Relaxed structures: P63/mmc WS2(0001) on P-3m1 CaMg2Bi2(0001)

9 cells of WS2(0001) on 4 of CaMg2Bi2(0001), with [1-210] along [11-20]; the film is strained by −0.4% and −0.4% in the plane and +0.7% along its normal. The learned potential PET-MAD placed the film on the substrate, for up to three pairs of terminations. DFT then relaxed up to 6 Å on each side of the interface, with the rest of the substrate held and the rest of the film rigid, and the same atoms of each slab alone.

The strained slab of P63/mmc WS2(0001) alone (72 S and 36 W atoms), relaxed in r2SCAN+rVV10:
108
Lattice="9.4682 0 0 -4.7341 8.1997 0 0 0 35.84" pbc="T T F"
S -0.805 2.247 7.019
S 2.351 2.247 7.019
S 5.507 2.247 7.019
S -2.383 4.98 7.019
S 0.773 4.98 7.019
S 3.929 4.98 7.019
S -3.961 7.713 7.019
S -0.805 7.713 7.019
S 2.351 7.713 7.019
W 2.351 0.425 8.585
W 5.507 0.425 8.585
W 8.663 0.425 8.585
W 0.773 3.158 8.585
W 3.929 3.158 8.585
W 7.085 3.158 8.585
W -0.805 5.891 8.585
W 2.351 5.891 8.585
W 5.507 5.891 8.585
S -0.804 2.247 10.152
S 2.352 2.247 10.152
S 5.508 2.247 10.152
S -2.382 4.98 10.152
S 0.773 4.98 10.152
S 3.93 4.98 10.152
S -3.961 7.713 10.152
S -0.804 7.713 10.152
S 2.352 7.713 10.152
S 2.352 0.426 13.22
S 5.508 0.426 13.22
S 8.664 0.426 13.22
S 0.774 3.159 13.22
S 3.93 3.159 13.22
S 7.086 3.159 13.22
S -0.804 5.892 13.22
S 2.352 5.892 13.22
S 5.508 5.892 13.22
W -0.804 2.248 14.787
W 2.352 2.248 14.787
W 5.508 2.248 14.787
W -2.382 4.981 14.787
W 0.774 4.981 14.787
W 3.93 4.981 14.787
W -3.96 7.714 14.787
W -0.804 7.714 14.787
W 2.352 7.714 14.787
S 2.352 0.426 16.353
S 5.508 0.426 16.353
S 8.664 0.426 16.353
S 0.774 3.159 16.353
S 3.93 3.159 16.353
S 7.086 3.159 16.353
S -0.804 5.892 16.353
S 2.352 5.892 16.353
S 5.508 5.892 16.353
S -0.804 2.246 19.472
S 2.352 2.246 19.472
S 5.508 2.246 19.472
S -2.382 4.98 19.472
S 0.774 4.98 19.472
S 3.93 4.98 19.472
S -3.96 7.713 19.472
S -0.804 7.713 19.472
S 2.352 7.713 19.472
W 2.352 0.424 21.038
W 5.508 0.424 21.038
W 8.664 0.424 21.038
W 0.774 3.157 21.038
W 3.93 3.157 21.038
W 7.086 3.157 21.038
W -0.804 5.891 21.038
W 2.352 5.891 21.038
W 5.508 5.891 21.038
S -0.804 2.246 22.604
S 2.352 2.246 22.604
S 5.508 2.246 22.604
S -2.382 4.98 22.604
S 0.774 4.98 22.604
S 3.93 4.98 22.604
S -3.96 7.713 22.604
S -0.804 7.713 22.604
S 2.352 7.713 22.604
S 2.352 0.422 25.657
S 5.508 0.422 25.657
S 8.664 0.422 25.657
S 0.774 3.155 25.657
S 3.93 3.155 25.657
S 7.086 3.155 25.657
S -0.804 5.888 25.657
S 2.352 5.888 25.657
S 5.508 5.888 25.657
W -0.803 2.243 27.222
W 2.353 2.243 27.222
W 5.509 2.243 27.222
W -2.381 4.976 27.222
W 0.775 4.976 27.222
W 3.931 4.976 27.222
W -3.959 7.709 27.222
W -0.803 7.709 27.222
W 2.353 7.709 27.222
S 2.353 0.422 28.787
S 5.51 0.422 28.787
S 8.666 0.422 28.787
S 0.775 3.156 28.787
S 3.931 3.156 28.787
S 7.088 3.156 28.787
S -0.803 5.889 28.787
S 2.353 5.889 28.787
S 5.51 5.889 28.787
